Relaxed structures: CaPd2In7

One point defect at a time was put into CaPd2In7: Pd vacancy; In-on-Pd antisite. The perfect cell has 30 atoms. Its lattice was held, and the atoms relaxed.

A neutral Pd vacancy in CaPd2In7 (I4/mmm), 30-atom cell, relaxed in r2SCAN:
{"group": "Fmm2", "cell": {"a": 6.555, "b": 19.664, "c": 21.579}, "sites": [["Ca", "4a", 0, 0, 0.0006], ["Ca", "8c", 0, 0.1671, 0.5001], ["In", "4a", 0, 0, 0.4996], ["In", "8b", 0.25, 0.25, 0.1077], ["In", "8b", 0.25, 0.25, 0.2507], ["In", "8b", 0.25, 0.25, 0.3942], ["In", "8c", 0, 0.1664, 0.9998], ["In", "16e", 0.2389, 0.0795, 0.8905], ["In", "16e", 0.2482, 0.0832, 0.7505], ["In", "16e", 0.2484, 0.0833, 0.106], ["Pd", "4a", 0, 0, 0.1758], ["Pd", "8c", 0, 0.165, 0.3278], ["Pd", "8c", 0, 0.1651, 0.6747]]}

A neutral Pd vacancy in CaPd2In7 (I4/mmm), 30-atom cell, relaxed in PBEsol:
{"group": "Fmm2", "cell": {"a": 6.501, "b": 19.503, "c": 21.418}, "sites": [["Ca", "4a", 0, 0, 0.0009], ["Ca", "8c", 0, 0.1671, 0.5], ["In", "4a", 0, 0, 0.4996], ["In", "8b", 0.25, 0.25, 0.1072], ["In", "8b", 0.25, 0.25, 0.2508], ["In", "8b", 0.25, 0.25, 0.3946], ["In", "8c", 0, 0.1665, 0.9997], ["In", "16e", 0.2384, 0.0793, 0.8909], ["In", "16e", 0.2478, 0.0829, 0.7506], ["In", "16e", 0.2486, 0.0834, 0.1056], ["Pd", "4a", 0, 0, 0.1756], ["Pd", "8c", 0, 0.1647, 0.328], ["Pd", "8c", 0, 0.1652, 0.6747]]}

A neutral In-on-Pd antisite in CaPd2In7 (I4/mmm), 30-atom cell, relaxed in r2SCAN:
{"group": "Fmm2", "cell": {"a": 6.555, "b": 19.664, "c": 21.579}, "sites": [["Ca", "4a", 0, 0, 0.9981], ["Ca", "8c", 0, 0.1687, 0.5026], ["In", "4a", 0, 0, 0.5011], ["In", "4a", 0, 0, 0.8203], ["In", "8b", 0.25, 0.25, 0.1074], ["In", "8b", 0.25, 0.25, 0.2505], ["In", "8b", 0.25, 0.25, 0.3952], ["In", "8c", 0, 0.167, 0.0017], ["In", "16e", 0.2344, 0.0906, 0.2458], ["In", "16e", 0.2425, 0.0872, 0.3978], ["In", "16e", 0.2492, 0.0827, 0.1045], ["Pd", "4a", 0, 0, 0.1741], ["Pd", "8c", 0, 0.1661, 0.673], ["Pd", "8c", 0, 0.1683, 0.3266]]}

A neutral In-on-Pd antisite in CaPd2In7 (I4/mmm), 30-atom cell, relaxed in PBEsol:
{"group": "Fmm2", "cell": {"a": 6.501, "b": 19.503, "c": 21.418}, "sites": [["Ca", "4a", 0, 0, 0.9984], ["Ca", "8c", 0, 0.1686, 0.5026], ["In", "4a", 0, 0, 0.501], ["In", "4a", 0, 0, 0.8201], ["In", "8b", 0.25, 0.25, 0.1069], ["In", "8b", 0.25, 0.25, 0.2505], ["In", "8b", 0.25, 0.25, 0.3958], ["In", "8c", 0, 0.1671, 0.0017], ["In", "16e", 0.2345, 0.0905, 0.2458], ["In", "16e", 0.2433, 0.0869, 0.3983], ["In", "16e", 0.2494, 0.0828, 0.1039], ["Pd", "4a", 0, 0, 0.1737], ["Pd", "8c", 0, 0.1662, 0.6729], ["Pd", "8c", 0, 0.1682, 0.327]]}
